Relaxed structures: Fm-3m Au(111) on Fm-3m CaSe(100)

12 cells of Au(111) on 5 of CaSe(100), with [10-1] along [001]; the film is strained by +1.8% and −2.0% in the plane and +0.2% along its normal. The learned potential PET-MAD placed the film on the substrate, for up to three pairs of terminations. DFT then relaxed up to 6 Å on each side of the interface, with the rest of the substrate held and the rest of the film rigid, and the same atoms of each slab alone.

The interface (Au60Ca35Se35), relaxed in r2SCAN+rVV10:
130
Lattice="4.1864 4.1864 0 -12.5591 8.3727 0 0 0 43.2" pbc="T T F"
Se -2.093 2.092 6.501
Se 2.093 2.092 6.501
Se -6.279 6.279 6.501
Se -2.093 6.279 6.501
Se -6.279 10.465 6.501
Ca 0.001 -0.001 6.613
Ca -4.186 4.185 6.613
Ca 0.001 4.185 6.613
Ca -8.372 8.372 6.613
Ca -4.186 8.372 6.613
Ca -2.093 2.093 9.466
Ca 2.094 2.093 9.466
Se -4.188 4.186 9.507
Se -0.002 4.186 9.507
Se 4.185 4.186 9.507
Ca -6.279 6.279 9.466
Ca -2.093 6.279 9.466
Se -8.374 8.372 9.507
Se -4.188 8.372 9.507
Ca -6.279 10.466 9.466
Ca 0 0 12.445
Se -2.093 2.093 12.445
Se 2.093 2.093 12.445
Ca -4.186 4.186 12.445
Ca 0 4.186 12.445
Se -6.279 6.279 12.445
Se -2.093 6.279 12.445
Ca -8.373 8.373 12.445
Ca -4.186 8.373 12.445
Se -6.279 10.466 12.445
Se 0 0 15.405
Ca -2.093 2.093 15.405
Ca 2.093 2.093 15.405
Se -4.186 4.186 15.405
Se 0 4.186 15.405
Ca -6.279 6.279 15.405
Ca -2.093 6.279 15.405
Se -8.373 8.373 15.405
Se -4.186 8.373 15.405
Ca -6.279 10.466 15.405
Ca 0 0 18.366
Se -2.093 2.093 18.366
Se 2.093 2.093 18.366
Ca -4.186 4.186 18.366
Ca 0 4.186 18.366
Se -6.279 6.279 18.366
Se -2.093 6.279 18.366
Ca -8.373 8.373 18.366
Ca -4.186 8.373 18.366
Se -6.279 10.466 18.366
Ca -2.096 2.098 21.305
Ca 2.082 2.088 21.311
Se -4.199 4.178 21.326
Se -0.003 4.191 21.326
Se 4.174 4.183 21.33
Ca -6.278 6.281 21.308
Ca -2.106 6.271 21.312
Se -8.378 8.368 21.333
Se -4.187 8.375 21.329
Ca -6.287 10.464 21.313
Se -2.106 2.101 24.257
Se 2.065 2.084 24.261
Ca -4.196 4.182 24.285
Ca -0.014 4.173 24.286
Ca 4.171 4.179 24.296
Se -6.277 6.273 24.265
Se -2.118 6.263 24.271
Ca -8.386 8.37 24.3
Ca -4.207 8.372 24.291
Se -6.294 10.46 24.267
Au 0.872 2.089 27.026
Au -1.94 2.753 26.972
Au -2.608 5.586 26.983
Au -5.439 6.249 26.969
Au -11.022 7.667 27.102
Au -6.117 9.055 27.065
Au -8.895 9.743 27.143
Au -4.722 3.477 27.201
Au 2.962 4.155 27.184
Au 0.171 4.861 27.22
Au -8.231 6.982 27.165
Au -3.35 8.369 27.213
Au -4.233 5.139 29.446
Au -0.737 1.633 29.475
Au 1.343 3.671 29.538
Au -1.497 4.378 29.464
Au -7.006 5.784 29.529
Au 0.672 6.487 29.532
Au -2.139 7.16 29.539
Au -4.966 7.871 29.488
Au -7.726 8.584 29.514
Au -10.529 9.265 29.506
Au -5.624 10.657 29.527
Au -8.411 11.368 29.531
Au -0.237 3.205 31.864
Au -3.027 3.903 31.864
Au -5.818 4.6 31.864
Au 1.857 5.298 31.864
Au -0.934 5.996 31.864
Au -3.725 6.694 31.864
Au -6.516 7.391 31.864
Au -9.307 8.089 31.864
Au -12.098 8.787 31.864
Au -4.423 9.484 31.864
Au -7.214 10.182 31.864
Au -10.005 10.88 31.864
Au 0.933 2.032 34.239
Au -1.858 2.73 34.239
Au -4.649 3.428 34.239
Au 3.026 4.125 34.239
Au 0.235 4.823 34.239
Au -2.555 5.521 34.239
Au -5.346 6.219 34.239
Au -8.137 6.916 34.239
Au -10.928 7.614 34.239
Au -3.253 8.312 34.239
Au -6.044 9.009 34.239
Au -8.835 9.707 34.239
Au -0.688 1.564 36.671
Au 1.405 3.657 36.671
Au -1.385 4.355 36.671
Au -4.176 5.052 36.671
Au -6.967 5.75 36.671
Au 0.708 6.448 36.671
Au -2.083 7.146 36.671
Au -4.874 7.843 36.671
Au -7.665 8.541 36.671
Au -10.456 9.239 36.671
Au -5.572 10.634 36.671
Au -8.363 11.332 36.671

The strained slab of Fm-3m Au(111) alone (Au60), relaxed in r2SCAN+rVV10:
60
Lattice="4.1864 4.1864 0 -12.5591 8.3727 0 0 0 23.04" pbc="T T F"
Au 0.849 2.09 6.758
Au -1.94 2.788 6.758
Au -4.731 3.487 6.758
Au 2.942 4.182 6.758
Au 0.152 4.882 6.758
Au -2.638 5.58 6.758
Au -5.428 6.277 6.757
Au -8.22 6.974 6.758
Au -11.012 7.671 6.76
Au -3.336 8.371 6.758
Au -6.128 9.066 6.758
Au -8.919 9.764 6.759
Au -0.762 1.595 9.164
Au 1.331 3.688 9.165
Au -1.46 4.386 9.164
Au -4.25 5.084 9.164
Au -7.041 5.781 9.164
Au 0.633 6.479 9.164
Au -2.157 7.178 9.164
Au -4.948 7.874 9.165
Au -7.739 8.572 9.164
Au -10.53 9.271 9.164
Au -5.645 10.665 9.164
Au -8.436 11.363 9.165
Au -0.272 3.198 11.525
Au -3.063 3.896 11.525
Au -5.854 4.594 11.525
Au 1.821 5.291 11.525
Au -0.97 5.989 11.525
Au -3.761 6.687 11.525
Au -6.551 7.384 11.525
Au -9.342 8.082 11.525
Au -12.133 8.78 11.525
Au -4.458 9.478 11.525
Au -7.249 10.175 11.525
Au -10.04 10.873 11.525
Au 0.898 2.025 13.9
Au -1.893 2.723 13.9
Au -4.684 3.421 13.9
Au 2.991 4.119 13.9
Au 0.2 4.816 13.9
Au -2.591 5.514 13.9
Au -5.382 6.212 13.9
Au -8.173 6.91 13.9
Au -10.963 7.607 13.9
Au -3.288 8.305 13.9
Au -6.079 9.003 13.9
Au -8.87 9.7 13.9
Au -0.723 1.557 16.332
Au 1.37 3.65 16.332
Au -1.421 4.348 16.332
Au -4.212 5.046 16.332
Au -7.003 5.743 16.332
Au 0.672 6.441 16.332
Au -2.119 7.139 16.332
Au -4.909 7.836 16.332
Au -7.7 8.534 16.332
Au -10.491 9.232 16.332
Au -5.607 10.627 16.332
Au -8.398 11.325 16.332
